Relaxed structures from a DFT study of C on O's site in HfO2 (P21/c); at a 3-fold site of O

They can include metastable forms, forms that only their symmetry keeps from distorting, and reference structures, such as a clean host or a free molecule. Many lattices were held, and may come from another functional. Learned potentials proposed many of the starting structures, and made any amorphous part.

A supercell with the defect (1 C, 32 Hf and 63 O atoms, charge +3, net moment 1 μB), relaxed in r2SCAN:
96
Lattice="1.7293 0 -10.4475 9.3624 0 5.2101 -5.1136 -10.3633 0.0068" pbc="T T T"
O -1.283 -8.774 -9.665
Hf -2.603 -10.129 -8.939
O -0.772 -6.086 -8.646
C 3.851 -1.724 -8.343
O 1.02 -9.045 -7.955
O 0.982 -3.863 -7.932
O 1.555 -6.533 -7.759
O 1.42 -1.355 -7.746
O -1.732 -9.586 -7.071
O 3.917 -1.888 -6.964
O 3.235 -4.467 -6.925
Hf 5.071 -5.375 -6.751
Hf 5.176 -0.084 -6.763
Hf -0.04 -5.438 -6.736
Hf 2.048 -2.865 -6.354
Hf 2.22 -7.956 -6.29
Hf 7.29 -2.822 -6.32
O 3.957 -6.946 -6.076
O -1.18 -6.962 -6.043
O 0.643 -9.103 -5.332
O 5.702 -9.085 -5.338
O 0.586 -3.95 -5.302
O 5.69 -3.922 -5.332
O 6.016 -1.274 -5.178
O 1.124 -6.425 -5.11
O 6.237 -6.442 -5.128
O 1.139 -1.268 -5.136
O 2.945 -3.359 -4.492
O -2.159 -8.655 -4.438
O 2.91 -8.596 -4.385
O 8.004 -3.449 -4.423
Hf 9.722 -2.364 -4.162
Hf -0.449 -7.544 -4.127
Hf 4.646 -7.534 -4.142
Hf -0.459 -2.371 -4.124
Hf 4.705 -2.467 -4.027
Hf -3.342 -10.145 -3.713
Hf 1.736 -10.138 -3.692
Hf 6.884 -5.016 -3.707
Hf 1.768 -4.93 -3.687
O 3.509 -0.889 -3.478
O 8.544 -0.852 -3.468
O -1.599 -6.04 -3.399
O 3.502 -5.969 -3.445
O 0.176 -9.012 -2.724
O 5.293 -9.033 -2.729
O 5.328 -3.864 -2.69
O 0.2 -3.816 -2.693
O 0.716 -6.48 -2.499
O 5.788 -6.533 -2.512
O 5.806 -1.355 -2.508
O 0.688 -1.324 -2.507
O -2.604 -9.507 -1.833
O 2.457 -9.52 -1.79
O 7.612 -4.371 -1.793
O 2.522 -4.238 -1.731
Hf 4.233 -0.193 -1.556
Hf -0.856 -5.386 -1.499
Hf 4.224 -5.412 -1.521
Hf 9.305 -0.204 -1.533
Hf 1.329 -7.962 -1.093
Hf 6.443 -8.004 -1.094
Hf 6.506 -2.824 -1.1
Hf 1.308 -2.697 -1.109
O -2.069 -6.92 -0.818
O 3.075 -6.925 -0.842
O 8.204 -1.766 -0.837
O 3.053 -1.677 -0.685
O -0.229 -9.113 -0.118
O 4.864 -9.104 -0.113
O -0.076 -3.903 -0.051
O 4.879 -3.937 -0.099
O 0.229 -6.435 0.113
O 5.396 -6.444 0.094
O 0.199 -1.22 0.077
O 5.447 -1.23 0.066
O 2.054 -8.549 0.841
O 7.158 -3.428 0.835
Hf -1.343 -7.58 1.044
Hf 4.056 -2.402 1.034
Hf 3.811 -7.534 1.076
O 1.944 -2.917 1.368
Hf 0.939 -10.103 1.496
Hf 0.841 -5.026 1.605
Hf 6.043 -5.005 1.55
O 2.673 -5.874 1.698
O 7.758 -0.821 1.762
O 4.438 -9.024 2.494
O 4.484 -3.838 2.517
O 4.892 -1.286 2.646
O 4.912 -6.518 2.708
O 1.591 -9.514 3.43
O 6.769 -4.326 3.454
Hf 8.446 -0.185 3.674
Hf 5.566 -8.003 4.111
O 7.265 -1.727 4.382

A supercell with the defect (1 C, 32 Hf and 63 O atoms, charge +3, net moment 1 μB), relaxed in HSE06:
96
Lattice="1.7293 0 -10.4475 9.3624 0 5.2101 -5.1136 -10.3633 0.0068" pbc="T T T"
O -1.277 -8.783 -9.683
Hf -2.596 -10.127 -8.944
O -0.781 -6.103 -8.626
C 3.847 -1.718 -8.348
O 1.029 -9.049 -7.961
O 0.989 -3.864 -7.934
O 1.546 -6.53 -7.75
O 1.409 -1.355 -7.741
O -1.719 -9.57 -7.091
O 3.905 -1.872 -6.981
O 3.239 -4.46 -6.935
Hf 5.179 -0.08 -6.77
Hf -0.047 -5.439 -6.733
Hf 5.067 -5.376 -6.749
Hf 2.049 -2.869 -6.356
Hf 2.227 -7.955 -6.286
Hf 7.296 -2.827 -6.318
O 3.948 -6.931 -6.057
O -1.193 -6.944 -6.023
O 0.656 -9.104 -5.341
O 5.712 -9.083 -5.345
O 0.596 -3.95 -5.307
O 5.701 -3.921 -5.335
O 5.996 -1.274 -5.176
O 1.113 -6.428 -5.101
O 6.227 -6.443 -5.119
O 1.13 -1.271 -5.13
O -2.147 -8.674 -4.457
O 2.953 -3.365 -4.503
O 2.92 -8.611 -4.401
O 8.019 -3.47 -4.442
Hf 9.718 -2.361 -4.16
Hf -0.455 -7.545 -4.126
Hf 4.645 -7.534 -4.141
Hf -0.463 -2.372 -4.124
Hf 4.704 -2.47 -4.021
Hf -3.338 -10.145 -3.714
Hf 1.74 -10.137 -3.691
Hf 6.89 -5.018 -3.705
Hf 1.772 -4.93 -3.684
O 3.5 -0.903 -3.462
O -1.609 -6.06 -3.379
O 3.493 -5.982 -3.43
O 8.53 -0.871 -3.45
O 0.186 -9.016 -2.731
O 5.303 -9.035 -2.736
O 5.338 -3.867 -2.696
O 0.21 -3.817 -2.698
O 0.706 -6.479 -2.491
O 5.779 -6.532 -2.505
O 5.797 -1.355 -2.503
O 0.678 -1.323 -2.5
O -2.593 -9.493 -1.85
O 2.469 -9.503 -1.81
O 7.623 -4.355 -1.81
O 2.529 -4.226 -1.745
Hf 4.229 -0.194 -1.557
Hf -0.857 -5.389 -1.498
Hf 4.221 -5.412 -1.521
Hf 9.302 -0.207 -1.534
Hf 1.334 -7.964 -1.092
Hf 6.447 -8.007 -1.095
Hf 6.51 -2.825 -1.099
Hf 1.313 -2.694 -1.112
O -2.08 -6.905 -0.8
O 3.066 -6.909 -0.826
O 8.193 -1.749 -0.819
O 3.052 -1.672 -0.681
O -0.219 -9.112 -0.125
O 4.876 -9.104 -0.122
O -0.057 -3.906 -0.053
O 4.885 -3.932 -0.103
O 0.216 -6.44 0.121
O 5.387 -6.446 0.102
O 0.188 -1.222 0.079
O 5.442 -1.232 0.071
O 2.068 -8.569 0.821
O 7.17 -3.447 0.817
Hf -1.35 -7.583 1.043
Hf 4.056 -2.399 1.035
Hf 3.809 -7.532 1.075
O 1.953 -2.9 1.371
Hf 0.944 -10.103 1.495
Hf 0.836 -5.034 1.613
Hf 6.048 -5.005 1.552
O 2.661 -5.891 1.716
O 7.746 -0.839 1.781
O 4.448 -9.026 2.486
O 4.498 -3.839 2.511
O 4.885 -1.285 2.648
O 4.902 -6.516 2.714
O 1.603 -9.494 3.411
O 6.783 -4.31 3.437
Hf 8.441 -0.186 3.673
Hf 5.569 -8.003 4.11
O 7.249 -1.707 4.404

A supercell with the defect (1 C, 32 Hf and 63 O atoms, charge +3, net moment 1 μB), relaxed in PBEsol:
96
Lattice="1.7293 0 -10.4475 9.3624 0 5.2101 -5.1136 -10.3633 0.0068" pbc="T T T"
O -1.279 -8.771 -9.668
Hf -2.598 -10.126 -8.941
O -0.774 -6.085 -8.643
C 3.847 -1.723 -8.343
O 1.025 -9.042 -7.953
O 0.979 -3.863 -7.932
O 1.554 -6.532 -7.761
O 1.425 -1.357 -7.748
O -1.729 -9.582 -7.075
O 3.91 -1.882 -6.969
O 3.238 -4.463 -6.926
Hf 5.179 -0.087 -6.769
Hf -0.039 -5.443 -6.735
Hf 5.074 -5.38 -6.748
Hf 2.042 -2.87 -6.354
Hf 2.218 -7.961 -6.29
Hf 7.289 -2.825 -6.318
O 3.951 -6.943 -6.07
O -1.183 -6.961 -6.04
O 0.643 -9.105 -5.331
O 5.703 -9.084 -5.339
O 0.585 -3.952 -5.3
O 5.692 -3.923 -5.327
O 6.011 -1.275 -5.179
O 1.124 -6.425 -5.111
O 6.235 -6.441 -5.129
O 1.137 -1.268 -5.137
O 2.947 -3.36 -4.495
O -2.154 -8.658 -4.44
O 2.912 -8.6 -4.388
O 8.008 -3.45 -4.425
Hf 9.725 -2.36 -4.162
Hf -0.447 -7.539 -4.126
Hf 4.648 -7.532 -4.142
Hf -0.457 -2.366 -4.123
Hf 4.707 -2.465 -4.023
Hf -3.343 -10.14 -3.713
Hf 1.735 -10.135 -3.692
Hf 6.882 -5.011 -3.707
Hf 1.768 -4.924 -3.686
O 3.506 -0.892 -3.471
O 8.543 -0.854 -3.463
O -1.602 -6.041 -3.397
O 3.499 -5.973 -3.441
O 0.178 -9.012 -2.722
O 5.294 -9.034 -2.728
O 5.329 -3.864 -2.686
O 0.201 -3.815 -2.692
O 0.714 -6.481 -2.501
O 5.787 -6.534 -2.513
O 5.807 -1.356 -2.506
O 0.687 -1.325 -2.509
O -2.601 -9.506 -1.834
O 2.461 -9.518 -1.795
O 7.614 -4.371 -1.795
O 2.525 -4.236 -1.738
Hf 4.235 -0.198 -1.554
Hf -0.854 -5.389 -1.5
Hf 4.225 -5.417 -1.52
Hf 9.308 -0.209 -1.534
Hf 1.326 -7.968 -1.094
Hf 6.442 -8.01 -1.096
Hf 6.504 -2.83 -1.098
Hf 1.308 -2.7 -1.11
O -2.072 -6.916 -0.816
O 3.07 -6.923 -0.837
O 8.202 -1.766 -0.834
O 3.053 -1.678 -0.683
O -0.228 -9.112 -0.117
O 4.866 -9.105 -0.113
O 4.879 -3.939 -0.096
O -0.074 -3.905 -0.049
O 0.23 -6.434 0.111
O 5.395 -6.444 0.093
O 0.2 -1.221 0.074
O 5.448 -1.226 0.065
O 2.059 -8.552 0.836
O 7.159 -3.427 0.835
Hf -1.341 -7.574 1.044
Hf 4.059 -2.395 1.036
Hf 3.815 -7.529 1.077
O 1.935 -2.907 1.367
Hf 0.939 -10.097 1.496
Hf 0.84 -5.024 1.607
Hf 6.039 -4.999 1.55
O 2.67 -5.879 1.704
O 7.756 -0.821 1.764
O 4.441 -9.024 2.494
O 4.481 -3.836 2.52
O 4.896 -1.287 2.649
O 4.912 -6.518 2.708
O 1.597 -9.51 3.427
O 6.771 -4.323 3.451
Hf 8.45 -0.189 3.674
Hf 5.565 -8.007 4.111
O 7.262 -1.723 4.387

A supercell with the defect (1 C, 32 Hf and 63 O atoms, charge +3, net moment 1 μB), relaxed in RPBE:
96
Lattice="1.7293 0 -10.4475 9.3624 0 5.2101 -5.1136 -10.3633 0.0068" pbc="T T T"
O -1.284 -8.768 -9.639
Hf -2.598 -10.138 -8.929
O -0.754 -6.053 -8.682
C 3.856 -1.729 -8.331
O 1.006 -9.041 -7.949
O 0.965 -3.863 -7.929
O 1.567 -6.542 -7.772
O 1.431 -1.36 -7.749
O -1.754 -9.616 -7.034
O 3.218 -4.492 -6.898
O 3.93 -1.91 -6.949
Hf 5.073 -5.373 -6.754
Hf 5.173 -0.088 -6.762
Hf -0.037 -5.44 -6.739
Hf 2.216 -7.958 -6.292
Hf 2.038 -2.866 -6.348
Hf 7.287 -2.816 -6.32
O -1.153 -7.002 -6.082
O 3.98 -6.983 -6.114
O 0.629 -9.108 -5.32
O 5.692 -9.09 -5.327
O 0.568 -3.954 -5.293
O 5.671 -3.925 -5.328
O 6.035 -1.274 -5.184
O 1.139 -6.42 -5.12
O 6.251 -6.439 -5.137
O 1.15 -1.262 -5.142
O 2.927 -3.34 -4.471
O -2.179 -8.62 -4.406
O 2.887 -8.562 -4.352
O 7.973 -3.407 -4.386
Hf 9.725 -2.368 -4.164
Hf -0.445 -7.541 -4.129
Hf 4.648 -7.537 -4.144
Hf -0.46 -2.369 -4.122
Hf 4.705 -2.464 -4.033
Hf -3.346 -10.143 -3.713
Hf 1.733 -10.141 -3.693
Hf 6.877 -5.013 -3.708
Hf 1.767 -4.93 -3.687
O 3.523 -5.941 -3.476
O 3.526 -0.863 -3.508
O 8.572 -0.812 -3.506
O -1.575 -5.999 -3.437
O 0.163 -9.005 -2.716
O 5.282 -9.032 -2.72
O 5.312 -3.859 -2.681
O 0.186 -3.812 -2.684
O 0.73 -6.483 -2.509
O 5.801 -6.538 -2.522
O 5.82 -1.358 -2.516
O 0.702 -1.327 -2.516
O 2.43 -9.557 -1.753
O -2.62 -9.532 -1.81
O 7.585 -4.411 -1.757
O 2.509 -4.26 -1.706
Hf 4.237 -0.192 -1.558
Hf -0.856 -5.381 -1.501
Hf 4.226 -5.414 -1.522
Hf 9.305 -0.202 -1.531
Hf 1.324 -7.961 -1.094
Hf 6.44 -8.003 -1.094
Hf 6.503 -2.826 -1.101
Hf 1.307 -2.701 -1.107
O 3.095 -6.961 -0.874
O -2.049 -6.949 -0.851
O 8.229 -1.805 -0.873
O 3.057 -1.683 -0.693
O -0.24 -9.116 -0.111
O 4.847 -9.106 -0.103
O 4.866 -3.944 -0.095
O -0.094 -3.902 -0.044
O 0.244 -6.427 0.101
O 5.41 -6.44 0.085
O 0.216 -1.218 0.073
O 5.459 -1.222 0.056
O 2.025 -8.502 0.883
O 7.128 -3.385 0.873
Hf -1.337 -7.577 1.042
Hf 4.057 -2.396 1.033
Hf 3.812 -7.532 1.078
O 1.933 -2.919 1.372
Hf 0.939 -10.1 1.498
Hf 6.036 -5.002 1.549
Hf 0.848 -5.024 1.6
O 2.699 -5.83 1.659
O 7.786 -0.777 1.724
O 4.423 -9.019 2.503
O 4.47 -3.831 2.525
O 4.907 -1.285 2.642
O 4.924 -6.521 2.7
O 1.565 -9.556 3.469
O 6.743 -4.36 3.491
Hf 8.452 -0.184 3.676
Hf 5.563 -8.005 4.114
O 7.297 -1.768 4.343
